Relaxed structures from a DFT study of Ge on Ga's site at the threading mixed (a+c) dislocation in GaN (P63mc)

They can include metastable forms and reference structures, such as a clean host or a free molecule. Learned potentials proposed many of the starting structures, and made any amorphous part.

The defect in the dipole's cell (Ga335GeN336, net moment 1 μB), relaxed in r2SCAN:
672
Lattice="19.2073 -19.3712 2.4399 18.9034 19.3712 -3.2153 0 0 10.3674" pbc="T T T"
N 21.726 9.214 -1.765
N 17.004 11.972 -1.804
N 23.357 11.995 -1.78
N 20.202 11.978 -1.726
N 15.629 14.814 -1.713
N 18.798 14.759 -1.611
N 21.959 14.762 -1.611
Ga 28.047 7.452 -1.522
Ga 13.722 10.106 -1.486
Ga 26.461 10.165 -1.374
N 20.652 17.538 -1.401
N 17.48 17.568 -1.396
Ga 15.315 7.267 -1.349
Ga 26.619 4.723 -1.153
Ga 24.919 7.428 -1.21
Ga 16.924 10.099 -1.228
Ga 23.314 10.159 -1.172
Ga 15.401 12.926 -1.232
Ga 24.955 12.918 -1.176
Ga 18.561 7.341 -1.123
Ga 21.766 7.388 -1.083
Ga 20.136 10.128 -1.124
Ga 18.615 12.892 -1.081
Ga 21.801 12.907 -1.065
Ga 23.506 4.654 -0.958
Ga 20.334 4.612 -0.92
Ga 17.239 15.69 -0.94
Ga 20.407 15.673 -0.902
Ga 28.582 2.095 -0.843
Ga 22.282 1.872 -0.664
Ga 25.432 1.935 -0.742
Ga 19.105 18.454 -0.681
Ga 35.339 0.971 -0.614
Ga 32.196 1.249 -0.633
Ga 19.129 1.824 -0.64
Ga 27.265 -0.751 -0.423
N 32.572 4.782 -0.386
N 7.087 4.651 -0.269
Ga 12.847 0.541 -0.125
Ga 34.168 3.777 -0.122
N 10.361 4.582 -0.095
Ga 9.885 0.846 0.04
N 8.87 7.409 -0.047
Ga 3.577 0.924 0.068
Ga 6.739 0.918 0.052
N 10.54 10.221 0.137
N 29.555 4.806 0.245
Ga 16.78 -3.799 0.301
Ga 5.45 3.703 0.274
Ga 8.659 3.671 0.345
N 12.127 7.321 0.254
N 13.734 4.401 0.429
N 27.984 7.476 0.418
N 31.876 -4.619 0.493
Ga 7.216 6.48 0.463
N 13.756 10.129 0.49
Ga 11.931 3.576 0.573
N 15.344 7.262 0.624
N 26.414 10.188 0.57
N 12.203 -4.771 0.72
Ga 31.189 4.088 0.7
Ga 10.431 6.417 0.663
N 24.895 7.423 0.735
N 16.938 10.107 0.738
N 15.412 12.945 0.745
Ga 15.397 -6.588 0.821
N 26.592 4.699 0.789
N 18.575 7.324 0.839
N 20.131 10.132 0.833
N 23.289 10.17 0.778
N 24.908 12.951 0.773
N 10.648 -7.436 0.878
Ga 31.394 -6.399 0.906
N 17.128 4.498 0.931
Ga 29.61 6.61 0.868
N 21.764 7.377 0.87
Ga 12.089 9.196 0.917
N 18.603 12.913 0.88
N 21.771 12.931 0.888
N 33.504 -1.69 1.047
N 20.358 4.581 1.039
N 23.515 4.631 0.992
Ga 13.681 6.283 1.049
N 17.217 15.726 1.024
N 28.638 2.021 1.107
Ga 28.026 9.277 1.053
N 20.368 15.708 1.054
N 7.562 -7.385 1.237
Ga 13.844 -4.06 1.178
N 25.465 1.898 1.215
Ga 15.308 9.141 1.243
Ga 13.771 11.961 1.196
Ga 12.28 -6.583 1.328
N 9.233 -4.663 1.268
N 35.364 1.019 1.345
N 32.241 1.323 1.307
N 16 1.642 1.346
N 19.154 1.781 1.319
N 22.312 1.84 1.292
Ga 26.507 6.539 1.298
Ga 24.89 9.252 1.34
N 19.067 18.496 1.273
Ga 33.268 -3.586 1.369
N 30.289 -0.512 1.36
Ga 28.196 3.847 1.375
Ga 16.966 6.387 1.423
Ga 18.533 9.188 1.434
Ga 16.978 11.961 1.413
Ga 10.699 -9.239 1.491
N 6.179 -4.605 1.506
N 27.297 -0.789 1.512
Ga 23.376 6.485 1.51
Ga 21.732 9.224 1.466
Ga 20.187 11.971 1.501
Ga 23.359 11.993 1.454
Ga 15.596 14.777 1.52
N 11.202 -1.982 1.563
N 21.052 -0.96 1.625
N 24.197 -0.911 1.564
Ga 15.588 3.515 1.581
Ga 20.199 6.447 1.552
Ga 18.769 14.739 1.619
Ga 21.938 14.747 1.621
N 29.207 -3.427 1.681
N 8.066 -1.845 1.691
N 14.755 -1.362 1.696
N 17.885 -1.054 1.704
Ga 18.805 3.651 1.737
Ga 21.992 3.702 1.749
Ga 25.128 3.749 1.651
Ga 9.174 -6.502 1.779
Ga 10.836 -3.82 1.848
N 4.911 -1.827 1.777
Ga 35.156 -0.864 1.778
N 12.828 0.574 1.804
N 34.145 3.858 1.813
Ga 17.461 17.539 1.83
Ga 20.626 17.517 1.827
N 22.983 -3.707 1.889
N 26.141 -3.657 1.875
Ga 32.102 -0.611 1.865
Ga 27.124 1.075 1.928
N 19.847 -3.748 1.99
N 3.605 0.948 2.023
N 6.764 0.946 2.006
N 9.899 0.889 1.991
Ga 20.79 0.914 2.049
Ga 23.948 0.961 1.995
Ga 30.352 1.462 1.974
N 23.076 -14.719 2.131
N 24.808 -6.459 2.125
Ga 7.781 -3.704 2.141
Ga 17.657 0.833 2.09
Ga 33.848 2.003 2.124
N 19.904 -14.722 2.196
N 23.27 -9.225 2.245
N 21.614 -6.489 2.159
N 16.758 -3.881 2.237
Ga 28.974 -1.625 2.175
Ga 14.649 0.58 2.245
N 5.477 3.727 2.232
N 21.633 -11.98 2.267
N 24.834 -11.961 2.254
N 20.092 -9.25 2.345
N 26.495 -9.186 2.314
N 28.07 -6.39 2.276
Ga 4.657 -3.687 2.272
Ga 22.684 -1.835 2.331
Ga 25.835 -1.772 2.283
N 8.691 3.707 2.307
N 16.784 -14.662 2.383
N 18.476 -11.972 2.427
N 18.468 -6.54 2.353
Ga 19.533 -1.882 2.412
Ga 12.877 -1.397 2.403
Ga 9.711 -0.998 2.391
N 7.24 6.499 2.424
Ga 19.616 -18.449 2.545
Ga 16.38 -2.035 2.52
Ga 3.365 -0.918 2.51
Ga 6.532 -0.924 2.464
N 11.963 3.604 2.531
N 31.069 3.763 2.512
N 16.938 -9.259 2.608
Ga 24.613 -4.58 2.597
Ga 27.868 -4.455 2.595
N 10.467 6.439 2.63
Ga 21.482 -15.681 2.733
N 15.339 -11.938 2.744
Ga 21.461 -4.623 2.652
Ga 11.564 1.705 2.722
Ga 8.39 1.825 2.737
Ga 2.054 1.85 2.748
Ga 5.221 1.858 2.725
Ga 18.34 -15.678 2.843
Ga 23.232 -7.369 2.814
N 15.339 -6.56 2.76
Ga 18.373 -4.686 2.837
N 29.549 6.543 2.806
Ga 20.065 -12.919 2.94
Ga 23.228 -12.901 2.854
Ga 21.697 -10.152 2.927
Ga 24.879 -10.114 2.904
Ga 20.083 -7.412 2.93
Ga 26.445 -7.305 2.865
N 31.42 -6.384 2.871
Ga 32.676 4.681 2.861
N 12.122 9.205 2.89
N 13.79 -9.24 3.002
N 13.724 -3.775 2.995
Ga 7.105 4.624 2.953
N 13.737 6.3 3.027
N 27.976 9.246 2.993
Ga 18.552 -10.166 3.108
Ga 28.09 -10.099 3.05
Ga 10.363 4.539 3.117
Ga 16.94 -12.89 3.173
N 12.209 -11.893 3.189
Ga 16.966 -7.443 3.221
Ga 29.687 -7.267 3.199
N 26.452 6.493 3.241
Ga 8.855 7.394 3.17
N 15.323 9.164 3.212
N 13.737 12.056 3.162
N 12.218 -6.525 3.267
Ga 15.312 -4.723 3.317
N 33.282 -3.547 3.323
N 28.099 3.748 3.314
N 24.861 9.235 3.286
Ga 15.416 -10.145 3.438
N 10.642 -9.204 3.432
N 16.986 6.377 3.387
N 18.541 9.191 3.394
N 21.723 9.215 3.419
Ga 10.494 10.212 3.351
N 16.981 11.987 3.38
N 23.353 11.996 3.404
N 15.536 3.523 3.524
Ga 29.701 4.747 3.49
N 20.187 6.426 3.509
N 23.342 6.452 3.46
Ga 12.083 7.302 3.464
N 20.192 11.982 3.458
N 15.516 14.833 3.481
Ga 13.835 -12.803 3.586
N 25.067 3.691 3.597
N 18.762 14.765 3.578
N 21.946 14.763 3.575
Ga 13.841 -7.446 3.662
N 9.113 -6.459 3.722
Ga 31.8 -4.671 3.661
N 35.131 -0.824 3.733
N 18.765 3.621 3.695
N 21.944 3.659 3.702
Ga 13.764 4.42 3.662
Ga 28.047 7.451 3.662
Ga 13.695 10.148 3.707
N 10.739 -3.735 3.783
N 32.097 -0.604 3.802
Ga 15.306 7.282 3.835
Ga 26.46 10.165 3.809
N 20.645 17.538 3.783
N 17.466 17.569 3.788
Ga 12.27 -10.107 3.86
N 27.074 0.993 3.885
N 30.288 1.336 3.912
Ga 12.352 -4.726 3.966
N 17.61 0.791 4.039
N 20.738 0.864 4.002
N 23.891 0.905 3.951
Ga 26.621 4.72 4.031
Ga 24.919 7.427 3.974
Ga 16.915 10.11 3.957
Ga 23.313 10.16 4.012
Ga 15.373 12.938 3.965
Ga 24.953 12.918 4.008
Ga 10.715 -7.415 4.123
N 7.713 -3.653 4.087
N 28.959 -1.762 4.143
N 33.842 2.078 4.074
Ga 17.085 4.552 4.144
Ga 18.558 7.346 4.06
Ga 21.765 7.388 4.101
Ga 20.132 10.13 4.06
Ga 18.602 12.896 4.106
Ga 21.796 12.908 4.119
N 4.603 -3.646 4.223
N 25.8 -1.837 4.236
N 14.612 0.552 4.178
Ga 23.508 4.652 4.226
Ga 17.188 15.697 4.25
N 22.637 -1.888 4.284
Ga 33.494 -1.733 4.279
N 12.822 -1.322 4.339
N 9.651 -0.944 4.35
Ga 28.592 2.087 4.343
Ga 20.334 4.612 4.264
Ga 20.389 15.674 4.283
N 19.483 -1.938 4.365
N 6.474 -0.876 4.419
Ga 25.443 1.923 4.442
N 19.641 -18.42 4.501
Ga 7.588 -7.384 4.478
Ga 9.264 -4.689 4.513
N 16.377 -2.114 4.469
N 3.315 -0.876 4.464
Ga 32.199 1.242 4.549
Ga 19.131 1.825 4.544
Ga 22.288 1.87 4.519
Ga 19.097 18.452 4.504
N 21.414 -4.666 4.602
N 24.597 -4.622 4.552
N 27.878 -4.546 4.576
Ga 30.305 -0.536 4.611
Ga 35.343 0.97 4.57
Ga 15.98 1.717 4.569
N 21.501 -15.658 4.687
Ga 6.172 -4.62 4.743
Ga 27.332 -0.799 4.735
N 11.501 1.791 4.68
N 2.007 1.891 4.702
N 5.177 1.899 4.68
N 8.351 1.875 4.693
N 18.347 -15.646 4.792
N 23.239 -12.886 4.809
N 23.209 -7.388 4.768
N 26.445 -7.333 4.83
N 18.295 -4.744 4.78
Ga 11.151 -2.07 4.797
Ga 24.192 -0.881 4.796
N 32.571 4.781 4.797
N 20.059 -12.903 4.889
N 21.683 -10.151 4.878
N 24.885 -10.114 4.862
N 20.036 -7.433 4.877
Ga 8.035 -1.878 4.919
Ga 14.728 -1.281 4.934
Ga 17.869 -0.993 4.927
Ga 21.036 -0.923 4.853
N 7.088 4.652 4.915
N 28.119 -10.097 5.017
Ga 4.883 -1.849 5.006
N 16.912 -12.867 5.115
N 18.517 -10.166 5.053
Ga 22.978 -3.673 5.117
Ga 26.173 -3.626 5.084
Ga 12.848 0.541 5.058
Ga 34.168 3.775 5.061
N 10.361 4.584 5.089
N 8.871 7.413 5.138
N 16.896 -7.474 5.164
N 29.731 -7.268 5.17
Ga 19.841 -3.709 5.223
Ga 29.387 -3.495 5.249
Ga 9.886 0.846 5.223
Ga 6.74 0.919 5.236
Ga 18.099 -17.509 5.257
N 15.193 -4.815 5.254
Ga 3.579 0.925 5.252
N 10.539 10.235 5.325
Ga 19.956 -14.757 5.43
Ga 23.111 -14.746 5.36
N 15.359 -10.163 5.379
Ga 21.614 -6.461 5.391
Ga 24.79 -6.425 5.352
N 29.556 4.806 5.428
N 12.127 7.329 5.438
N 13.768 -12.845 5.526
Ga 21.663 -11.99 5.5
Ga 24.842 -11.968 5.48
Ga 23.274 -9.212 5.475
Ga 26.476 -9.178 5.534
Ga 28.02 -6.358 5.488
N 31.383 -4.399 5.466
Ga 16.782 -3.798 5.485
Ga 5.451 3.704 5.458
Ga 8.66 3.672 5.528
Ga 16.859 -14.713 5.624
Ga 20.118 -9.24 5.582
N 13.765 -7.481 5.601
Ga 18.49 -6.511 5.594
N 13.732 4.405 5.612
Ga 7.217 6.481 5.647
N 27.984 7.476 5.602
Ga 18.527 -11.99 5.666
N 13.742 10.167 5.673
N 12.207 -10.137 5.799
Ga 16.985 -9.269 5.85
Ga 11.932 3.578 5.757
Ga 10.432 6.421 5.846
N 15.338 7.275 5.806
N 26.413 10.188 5.753
N 12.202 -4.771 5.904
Ga 31.19 4.086 5.885
N 24.895 7.424 5.919
N 16.934 10.116 5.921
N 15.404 12.961 5.929
Ga 15.404 -11.975 5.986
Ga 15.397 -6.588 6.005
N 26.591 4.7 5.972
N 18.573 7.328 6.022
N 20.128 10.135 6.016
N 23.288 10.171 5.962
N 24.907 12.951 5.956
N 10.648 -7.436 6.062
Ga 31.293 -6.282 6.07
N 17.125 4.502 6.114
Ga 29.611 6.61 6.052
N 21.763 7.379 6.054
Ga 12.09 9.209 6.1
N 18.597 12.915 6.064
N 21.768 12.931 6.072
Ga 13.847 -9.271 6.246
N 33.481 -1.68 6.233
N 20.357 4.583 6.223
N 23.513 4.633 6.175
Ga 13.68 6.288 6.232
Ga 28.025 9.277 6.236
N 17.178 15.728 6.204
N 20.355 15.708 6.236
N 28.635 2.024 6.291
Ga 12.277 -11.934 6.432
N 7.56 -7.385 6.421
Ga 13.844 -4.061 6.361
N 25.462 1.9 6.397
Ga 15.298 9.16 6.42
Ga 13.733 12.035 6.359
Ga 12.28 -6.583 6.511
N 9.232 -4.664 6.452
Ga 33.118 -3.56 6.545
N 30.275 -0.518 6.542
N 35.359 1.018 6.529
N 32.233 1.327 6.49
N 16 1.643 6.529
N 19.154 1.783 6.502
N 22.311 1.841 6.475
Ga 26.506 6.54 6.481
Ga 24.889 9.253 6.523
N 19.058 18.494 6.457
Ga 28.194 3.85 6.558
Ga 16.963 6.393 6.604
Ga 18.529 9.193 6.617
Ga 21.73 9.226 6.649
Ga 16.966 11.972 6.598
Ga 23.357 11.994 6.638
Ga 10.698 -9.239 6.675
N 6.174 -4.605 6.691
N 11.202 -1.982 6.747
N 24.196 -0.91 6.748
N 27.295 -0.791 6.68
Ga 20.197 6.449 6.735
Ga 23.375 6.486 6.693
Ga 20.182 11.974 6.685
Ga 15.515 14.796 6.688
N 21.051 -0.959 6.808
Ga 15.589 3.516 6.765
Ga 25.127 3.751 6.833
Ga 18.745 14.744 6.797
Ga 21.93 14.749 6.803
N 8.065 -1.845 6.875
N 14.755 -1.361 6.879
N 17.885 -1.053 6.888
Ga 18.804 3.652 6.919
Ga 21.991 3.703 6.931
Ga 9.172 -6.502 6.963
Ga 10.835 -3.82 7.032
N 26.126 -3.661 7.04
N 4.908 -1.827 6.961
Ga 35.143 -0.863 6.966
N 12.828 0.573 6.987
N 34.143 3.859 6.996
Ga 17.448 17.537 7.011
Ga 20.62 17.517 7.01
N 22.978 -3.706 7.071
N 29.201 -3.428 7.099
Ga 32.086 -0.599 7.055
Ga 27.117 1.073 7.098
N 18.053 -17.46 7.211
N 19.846 -3.748 7.173
N 3.603 0.947 7.207
N 6.763 0.946 7.19
N 9.899 0.888 7.175
Ga 20.788 0.914 7.232
Ga 23.945 0.962 7.178
Ga 30.342 1.463 7.153
N 23.076 -14.72 7.315
N 21.613 -6.49 7.343
N 24.805 -6.461 7.311
Ga 7.778 -3.704 7.325
Ga 17.657 0.833 7.273
Ga 33.843 2.004 7.306
N 19.904 -14.722 7.38
N 24.834 -11.962 7.438
N 23.269 -9.227 7.429
N 16.757 -3.881 7.421
Ga 28.945 -1.603 7.383
Ga 14.649 0.581 7.429
N 5.477 3.727 7.415
N 21.633 -11.981 7.45
N 20.092 -9.25 7.529
N 26.492 -9.19 7.497
N 18.468 -6.54 7.537
N 28.054 -6.392 7.459
Ga 4.65 -3.687 7.457
Ga 22.681 -1.835 7.512
Ga 25.831 -1.777 7.453
N 8.69 3.706 7.491
N 16.784 -14.663 7.567
N 18.476 -11.972 7.61
Ga 19.532 -1.882 7.595
Ga 12.876 -1.398 7.587
Ga 9.71 -0.998 7.574
Ga 6.53 -0.925 7.648
N 7.241 6.499 7.607
Ga 19.619 -18.449 7.729
Ga 16.379 -2.035 7.703
Ga 3.361 -0.919 7.694
N 11.963 3.602 7.714
N 31.068 3.766 7.697
N 16.938 -9.259 7.792
Ga 21.457 -4.624 7.835
Ga 24.602 -4.581 7.774
Ga 27.804 -4.475 7.787
N 10.467 6.436 7.813
Ga 21.482 -15.68 7.917
N 15.339 -11.938 7.928
N 15.338 -6.56 7.944
Ga 11.564 1.704 7.905
Ga 2.052 1.85 7.932
Ga 8.389 1.824 7.92
Ga 5.219 1.857 7.909
Ga 18.34 -15.678 8.027
Ga 23.228 -12.902 8.038
Ga 23.23 -7.371 7.998
Ga 26.442 -7.312 8.048
N 31.388 -6.254 8.049
Ga 18.371 -4.686 8.02
Ga 32.676 4.683 8.045
N 29.549 6.545 7.989
Ga 20.065 -12.92 8.124
Ga 21.697 -10.153 8.111
Ga 24.878 -10.116 8.088
Ga 20.082 -7.413 8.114
Ga 7.105 4.624 8.136
N 12.128 9.193 8.073
Ga 28.093 -10.093 8.234
N 13.79 -9.24 8.186
N 13.724 -3.775 8.178
N 13.739 6.294 8.211
N 27.977 9.247 8.176
Ga 18.552 -10.166 8.292
Ga 10.362 4.536 8.3
N 13.802 11.975 8.33
Ga 16.94 -12.891 8.357
N 12.209 -11.893 8.373
Ga 16.965 -7.443 8.405
Ga 29.702 -7.235 8.369
N 26.452 6.495 8.424
Ga 8.856 7.393 8.352
N 15.344 9.137 8.391
N 12.217 -6.525 8.451
Ga 15.311 -4.722 8.501
N 33.167 -3.531 8.501
N 28.097 3.753 8.497
N 24.862 9.235 8.469
Ga 10.502 10.207 8.529
Ga 15.416 -10.146 8.622
N 10.642 -9.204 8.616
N 16.993 6.368 8.57
N 23.343 6.454 8.643
Ga 12.083 7.294 8.646
N 18.549 9.184 8.577
N 15.537 3.52 8.708
Ga 29.701 4.749 8.674
N 20.189 6.424 8.692
Ga 13.835 -12.804 8.77
Ga 13.841 -7.446 8.845
N 25.064 3.697 8.779
Ga 13.763 4.415 8.845
N 9.112 -6.459 8.906
N 35.118 -0.821 8.918
N 18.767 3.619 8.878
N 21.943 3.66 8.885
Ga 12.27 -10.107 9.044
Ga 31.523 -4.467 9.009
N 10.738 -3.735 8.967
N 32.078 -0.593 8.993
Ga 12.352 -4.725 9.15
N 23.883 0.91 9.134
N 27.057 1.01 9.06
N 30.276 1.343 9.093
N 17.608 0.79 9.223
N 20.735 0.864 9.185
Ga 10.715 -7.415 9.307
N 7.711 -3.654 9.271
N 33.84 2.081 9.256
Ga 17.087 4.547 9.329
N 4.598 -3.647 9.407
N 25.775 -1.829 9.414
N 28.88 -1.683 9.361
N 14.61 0.551 9.361
N 19.478 -1.939 9.549
N 22.625 -1.888 9.466
Ga 33.473 -1.736 9.452
N 12.821 -1.323 9.522
N 9.65 -0.945 9.534
N 3.311 -0.877 9.648
N 6.473 -0.877 9.603
N 19.638 -18.421 9.685
Ga 7.587 -7.384 9.662
Ga 9.262 -4.689 9.696
N 24.575 -4.622 9.734
N 16.375 -2.115 9.653
N 21.405 -4.669 9.785
N 27.788 -4.529 9.764
Ga 30.294 -0.511 9.809
Ga 15.979 1.716 9.752
N 21.5 -15.658 9.87
Ga 6.169 -4.62 9.926
N 11.501 1.79 9.863
N 2.005 1.891 9.886
N 5.176 1.898 9.863
N 8.35 1.874 9.877
N 18.346 -15.647 9.976
N 23.239 -12.885 9.993
N 24.888 -10.112 10.046
N 23.211 -7.388 9.953
N 26.456 -7.327 10.017
N 18.292 -4.745 9.964
Ga 11.15 -2.07 9.981
Ga 21.029 -0.921 10.037
Ga 24.171 -0.874 9.978
N 20.059 -12.904 10.073
N 21.684 -10.151 10.062
N 20.036 -7.434 10.061
Ga 8.034 -1.879 10.102
Ga 14.727 -1.282 10.118
Ga 17.865 -0.993 10.111
N 18.517 -10.166 10.237
N 28.122 -10.096 10.201
Ge 29.281 -3.441 10.2
Ga 4.881 -1.849 10.189
N 16.912 -12.867 10.298
N 16.896 -7.475 10.347
Ga 22.962 -3.672 10.303
Ga 26.112 -3.603 10.293
Ga 18.096 -17.51 10.441
N 29.764 -7.26 10.353
N 15.192 -4.815 10.438
Ga 19.835 -3.709 10.408
Ga 23.111 -14.746 10.544
Ga 24.791 -6.424 10.536
Ga 19.956 -14.757 10.614
N 15.36 -10.163 10.563
Ga 21.614 -6.462 10.575
N 13.768 -12.844 10.709
Ga 21.663 -11.99 10.683
Ga 24.843 -11.968 10.663
Ga 23.275 -9.212 10.659
Ga 26.479 -9.176 10.719
Ga 28.036 -6.367 10.685
Ga 16.858 -14.714 10.807
Ga 18.527 -11.99 10.849
Ga 20.118 -9.241 10.766
N 13.766 -7.481 10.785
Ga 18.489 -6.512 10.778
N 12.207 -10.136 10.983
Ga 16.985 -9.269 11.033
Ga 15.404 -11.975 11.17
Ga 13.848 -9.271 11.43
Ga 12.277 -11.933 11.616
N 18.05 -17.46 12.394
